Relaxed point defects in SnMg2Te2I2 (R-3m)

Each is one defect in a periodic cell, named by the atoms that it adds and removes. Nearby atoms may have rearranged, and its site needn't be the most stable one. Unless it was free, the lattice is the bulk crystal's, which may come from another functional.

One interstitial H atom (HI14Mg14Sn7Te14, charge +1), loosely relaxed in r2SCAN+rVV10:
50
Lattice="-10.6881 3.7025 0 -2.1376 11.1074 0 0 -4.9366 -13.9925" pbc="T T T"
Sn -2.122 -1.293 -13.911
Sn -4.317 2.553 -13.867
Sn -10.571 6.258 -13.774
Te -8.535 0.007 -12.01
Te -4.273 0.011 -11.997
Te -10.669 3.699 -12.032
Te -6.394 3.732 -12.027
Te -2.139 3.73 -12.002
Te -4.271 7.433 -12.02
Te -8.512 7.42 -11.948
Mg -10.677 1.249 -10.335
Mg -6.419 1.244 -10.335
Mg -2.153 1.257 -10.343
Mg -8.578 4.977 -10.289
Mg -4.291 4.958 -10.295
Mg -10.685 8.702 -10.298
Mg -6.375 8.711 -10.283
I -2.12 -1.193 -8.714
I -8.562 2.505 -8.74
I -4.294 2.491 -8.723
I -10.728 6.203 -8.726
I -6.419 6.207 -8.716
I -2.165 6.21 -8.712
I -8.561 9.905 -8.69
I -6.521 3.584 -5.353
I -10.7 3.693 -5.254
I -2.155 3.686 -5.263
I -8.517 7.343 -5.255
I -10.695 11.055 -5.262
I -4.266 -0.051 -5.24
I -4.268 7.347 -5.231
Mg -4.47 4.779 -3.887
Mg -10.649 8.56 -3.706
Mg -2.147 8.661 -3.68
Mg -6.42 1.171 -3.636
Mg -2.154 1.204 -3.624
Mg -8.559 4.886 -3.602
Mg -6.429 8.62 -3.599
H -3.526 5.53 -2.099
Te -8.552 2.431 -1.953
Te -4.289 2.485 -2.007
Te -6.381 6.118 -1.988
Te -10.699 6.163 -1.961
Te -1.967 6.258 -1.914
Te -8.592 9.86 -1.941
Te -4.286 9.86 -1.945
Sn -10.665 3.703 -0.01
Sn -6.395 3.727 0
Sn -8.556 7.399 -0.015
Sn -6.413 11.12 -0.014

One interstitial H atom (HI14Mg14Sn7Te14, charge -1), loosely relaxed in r2SCAN+rVV10:
50
Lattice="-10.6881 3.7025 0 -2.1376 11.1074 0 0 -4.9366 -13.9925" pbc="T T T"
Sn -6.057 -1.435 -13.954
Sn -6.41 6.479 -13.955
Sn -2.469 -1.414 -13.839
H -4.245 -2.41 -13.53
Te -8.484 0.007 -12.027
Te -10.718 3.683 -12.038
Te -2.138 3.728 -11.966
Te -6.432 3.768 -12.023
Te -4.253 0.119 -11.851
Te -8.624 7.382 -11.908
Te -4.197 7.351 -11.895
Mg -10.62 1.229 -10.386
Mg -6.443 1.324 -10.35
Mg -8.605 4.909 -10.368
Mg -6.42 8.663 -10.356
Mg -2.094 1.279 -10.31
Mg -4.301 4.906 -10.299
Mg -10.727 8.699 -10.324
I -2.115 -1.225 -8.735
I -8.578 2.485 -8.726
I -4.299 2.52 -8.664
I -10.711 6.165 -8.683
I -6.454 6.201 -8.724
I -2.138 6.196 -8.689
I -8.587 9.913 -8.714
I -4.252 -0.149 -5.351
I -2.038 3.733 -5.329
I -6.491 3.765 -5.339
I -4.252 7.411 -5.252
I -10.694 11.086 -5.252
I -10.674 3.653 -5.248
I -8.543 7.4 -5.208
Mg -6.429 1.198 -3.775
Mg -2.103 1.203 -3.745
Mg -4.279 4.95 -3.74
Mg -8.569 4.934 -3.57
Mg -10.682 8.631 -3.564
Mg -6.399 8.603 -3.571
Mg -2.132 8.61 -3.516
Te -4.305 2.434 -2.38
Te -8.519 2.455 -1.966
Te -10.718 6.148 -1.969
Te -6.388 6.149 -1.952
Te -8.558 9.899 -1.953
Te -2.18 6.137 -1.949
Te -4.289 9.901 -1.932
Sn -10.605 3.715 -0.011
Sn -8.563 7.415 -0.017
Sn -4.296 7.453 0.001
Sn -10.725 11.047 -0.008

One interstitial H atom (HI14Mg14Sn7Te14, atomic moments summing to 0.5 μB), loosely relaxed in r2SCAN+rVV10:
50
Lattice="-10.6881 3.7025 0 -2.1376 11.1074 0 0 -4.9366 -13.9925" pbc="T T T"
Sn -8.588 2.451 -13.974
Sn -10.69 6.165 -13.96
Sn -2.175 -1.312 -13.929
Sn -4.312 2.456 -13.938
Te -8.582 -0.003 -12.025
Te -4.293 -0.025 -12.025
Te -10.725 3.693 -12.022
Te -6.456 3.688 -12.003
Te -2.163 3.696 -12.015
Te -4.31 7.328 -11.968
Te -8.582 7.394 -12.005
Mg -10.729 1.214 -10.358
Mg -6.459 1.219 -10.367
Mg -2.19 1.219 -10.362
Mg -10.712 8.645 -10.362
Mg -8.597 4.944 -10.346
Mg -4.318 4.913 -10.313
Mg -6.446 8.619 -10.35
I -2.18 -1.245 -8.733
I -4.327 2.449 -8.727
I -8.606 2.464 -8.741
I -10.755 6.184 -8.749
I -6.476 6.163 -8.71
I -2.17 6.166 -8.714
I -8.588 9.874 -8.735
I -10.69 3.859 -5.378
I -2.162 3.694 -5.253
I -4.291 7.366 -5.26
I -10.682 11.059 -5.265
I -4.272 -0.026 -5.24
I -6.422 3.675 -5.247
I -8.549 7.407 -5.248
Mg -2.122 8.87 -4.018
Mg -6.425 1.202 -3.614
Mg -2.176 1.236 -3.609
Mg -8.542 4.949 -3.603
Mg -4.308 4.909 -3.627
Mg -10.701 8.596 -3.618
Mg -6.423 8.617 -3.616
H -2.194 7.703 -2.555
Te -4.317 2.442 -1.959
Te -8.586 2.472 -1.992
Te -10.716 6.139 -1.979
Te -6.434 6.16 -1.959
Te -8.588 9.858 -1.963
Te -4.309 9.865 -1.973
Te -2.179 5.972 -1.823
Sn -6.474 3.675 -0.032
Sn -6.401 11.068 -0.035
Sn -2.17 11.052 -0.023
